Relaxed structures from a DFT study of one W atom on free-standing monolayer 1T-TiS2 with one S vacancy in the upper face

They can include metastable forms and reference structures, such as a clean host or a free molecule. Learned potentials proposed many of the starting structures, and made any amorphous part.

A slab (S31Ti16), relaxed in r2SCAN+rVV10:
47
Lattice="13.645 0 0 -6.8225 11.8169 0 0 0 17" pbc="T T F"
S 6.824 2.056 7
S -3.424 7.922 7.015
S 0.002 7.916 7.026
S 3.438 7.914 7.007
S -1.715 10.887 7.024
S 1.705 10.879 7.021
S 3.335 1.984 7.126
S 10.294 1.983 7.113
S -1.623 4.938 7.136
S 1.638 4.928 7.128
S 5.097 4.966 7.055
S 8.553 4.973 7.06
S 6.83 7.952 7.066
S 5.114 10.949 7.12
S -5.106 10.968 7.14
Ti 5.206 1.048 8.438
Ti 8.429 1.032 8.437
Ti 6.824 3.993 8.446
Ti -1.757 6.994 8.414
Ti 1.76 7.011 8.437
Ti -3.393 9.83 8.422
Ti 3.363 9.819 8.443
Ti -0.004 9.901 8.38
Ti 3.42 3.99 8.487
Ti 10.236 3.965 8.495
Ti 5.131 6.945 8.458
Ti 8.49 6.923 8.49
Ti 6.808 9.925 8.505
Ti 1.985 0.907 8.735
Ti 11.645 0.872 8.701
Ti 0.022 4.291 8.732
S -0.007 0.121 9.837
S -1.654 2.969 9.836
S -1.707 8.91 9.846
S 6.813 0.014 9.868
S 1.674 2.987 9.877
S 5.139 3.008 9.872
S 8.506 3.003 9.869
S -3.411 5.97 9.863
S 3.421 5.975 9.871
S 6.818 5.958 9.876
S -5.106 8.908 9.868
S 1.671 8.92 9.866
S 5.103 8.9 9.875
S -0.01 6.117 9.997
S -3.276 11.78 10
S 3.261 11.782 9.997
